Relaxed surfaces of CaNiIn2 (Cmcm)

Miller indices refer to the conventional cell with roughly a = 4.3 Å, b = 10.3 Å, c = 7.5 Å. A slab's termination, or an adsorbate's site, needn't be the most stable one. Unless it was free, the lattice is the bulk crystal's, which may come from another functional.

A (010) slab (6 Ca, 12 In and 6 Ni atoms), relaxed in r2SCAN:
24
Lattice="4.3151 0 0 0 7.5493 0 0 0 29.4635" pbc="T T F"
Ca 0 1.887 7.731
In 2.158 4.215 8.526
In 2.158 7.109 8.526
Ni 0 5.662 9.22
Ni 2.158 1.887 9.787
In 0 0.387 10.599
In 0 3.388 10.599
Ca 2.158 5.662 11.541
Ca 2.158 1.887 12.749
In 0 4.172 13.706
In 0 7.152 13.706
Ni 2.158 5.662 14.397
Ni 0 1.887 15.066
In 2.158 0.397 15.758
In 2.158 3.378 15.758
Ca 0 5.662 16.715
Ca 0 1.887 17.922
In 2.158 4.161 18.864
In 2.158 7.163 18.864
Ni 0 5.662 19.676
Ni 2.158 1.887 20.244
In 0 0.44 20.937
In 0 3.335 20.937
Ca 2.158 5.662 21.732

A (170) slab (16 Ca, 32 In and 16 Ni atoms), relaxed in r2SCAN:
64
Lattice="7.5493 0 0 0 15.9835 0 0 0 26.5488" pbc="T T F"
Ca 5.662 13.981 7.725
In 0.391 11.651 7.835
In 3.384 11.651 7.835
Ni 1.887 9.532 8.098
In 4.233 8.957 8.915
In 7.091 8.957 8.915
Ni 5.662 11.288 9.011
Ca 5.662 2.117 9.071
Ni 1.887 13.512 9.075
Ca 1.887 6.723 9.186
In 0.442 15.778 9.166
In 3.332 15.778 9.166
Ni 5.662 15.362 10.318
Ca 5.662 6.226 10.354
Ni 1.887 1.607 10.486
In 0.419 3.881 10.5
In 3.356 3.881 10.5
In 4.159 13.064 10.466
In 7.165 13.064 10.466
Ca 1.887 10.69 10.638
In 4.152 1.162 11.806
In 7.172 1.162 11.806
Ni 5.662 3.427 11.753
Ca 5.662 10.319 11.778
Ni 1.887 5.699 11.865
In 0.387 7.959 11.947
In 3.387 7.959 11.947
Ca 1.887 14.782 12.041
In 4.161 5.223 13.166
In 7.162 5.223 13.166
Ni 5.662 7.501 13.231
Ca 5.662 14.427 13.159
Ni 1.887 9.785 13.318
Ca 1.887 2.86 13.39
In 0.387 12.064 13.383
In 3.388 12.064 13.383
Ca 5.662 2.504 14.508
In 4.162 9.328 14.602
In 7.162 9.328 14.602
In 0.377 0.141 14.743
In 3.397 0.141 14.743
Ni 5.662 11.587 14.684
Ca 1.887 6.968 14.771
Ni 1.887 13.86 14.796
Ca 5.662 6.597 15.911
In 4.194 13.405 16.049
In 7.13 13.405 16.049
In 0.384 4.223 16.083
In 3.39 4.223 16.083
Ni 5.662 15.679 16.063
Ni 1.887 1.925 16.23
Ca 1.887 11.061 16.194
In 4.217 1.509 17.383
In 7.107 1.509 17.383
Ca 5.662 10.564 17.363
Ni 5.662 3.775 17.474
Ni 1.887 5.999 17.538
Ca 1.887 15.17 17.478
In 0.458 8.33 17.633
In 3.317 8.33 17.633
Ni 5.662 7.755 18.451
In 4.165 5.636 18.714
In 7.159 5.636 18.714
Ca 1.887 3.306 18.824

A (130) slab (8 Ca, 16 In and 8 Ni atoms), relaxed in r2SCAN:
32
Lattice="7.5493 0 0 0 8.323 0 0 0 25.0303" pbc="T T F"
Ni 1.887 3.588 7.915
Ca 1.887 0.555 8.018
In 0.364 5.685 8.349
In 3.41 5.685 8.349
In 4.227 2.755 8.489
In 7.097 2.755 8.489
Ca 5.662 8.011 8.977
Ni 5.662 4.868 9.38
Ni 1.887 6.99 10.179
Ca 1.887 3.782 10.673
In 0.387 0.766 11.036
In 3.387 0.766 11.036
In 4.169 6.086 11.305
In 7.155 6.086 11.305
Ca 5.662 3.039 11.653
Ni 5.662 8.203 12.091
Ni 1.887 1.997 12.94
Ca 1.887 7.161 13.377
In 0.394 4.114 13.725
In 3.38 4.114 13.725
In 4.162 1.111 13.994
In 7.162 1.111 13.994
Ca 5.662 6.418 14.358
Ni 5.662 3.21 14.851
Ni 1.887 5.332 15.65
Ca 1.887 2.189 16.053
In 0.452 7.445 16.541
In 3.322 7.445 16.541
In 4.139 4.515 16.681
In 7.185 4.515 16.681
Ca 5.662 1.322 17.012
Ni 5.662 6.612 17.116

A (041) slab (10 Ca, 20 In and 10 Ni atoms), relaxed in r2SCAN:
40
Lattice="4.3151 0 0 2.1575 15.9796 0 0 0 26.592" pbc="T T F"
In 4.315 0.238 7.699
In 2.158 4.353 8.142
Ni 4.315 2.848 8.251
Ca 4.315 6.754 8.443
Ca 4.315 10.953 8.452
In 2.158 13.386 8.55
Ni 4.315 14.985 8.718
In 2.158 1.62 9.211
In 2.158 8.968 9.859
Ni 2.158 11.585 10.491
Ca 4.315 3.719 10.833
In 4.315 13.272 10.768
Ca 2.158 15.728 10.926
In 2.158 6.184 10.964
Ni 4.315 7.817 11.089
In 4.315 10.408 11.649
In 2.158 1.846 12.47
Ni 2.158 4.466 12.997
In 4.315 6.128 13.159
Ca 2.158 8.59 13.305
Ca 2.158 12.53 13.287
In 4.315 14.991 13.433
Ni 4.315 0.674 13.595
In 4.315 3.293 14.122
In 4.315 10.712 14.942
Ni 4.315 13.302 15.503
In 2.158 14.935 15.628
Ca 2.158 5.391 15.665
Ca 2.158 1.421 15.759
In 4.315 7.848 15.824
Ni 2.158 9.534 16.101
In 2.158 12.152 16.733
In 4.315 3.52 17.381
Ni 4.315 6.135 17.874
In 2.158 7.733 18.042
Ca 4.315 10.166 18.14
Ca 4.315 14.365 18.149
Ni 2.158 2.292 18.341
In 4.315 0.787 18.45
In 2.158 4.902 18.893
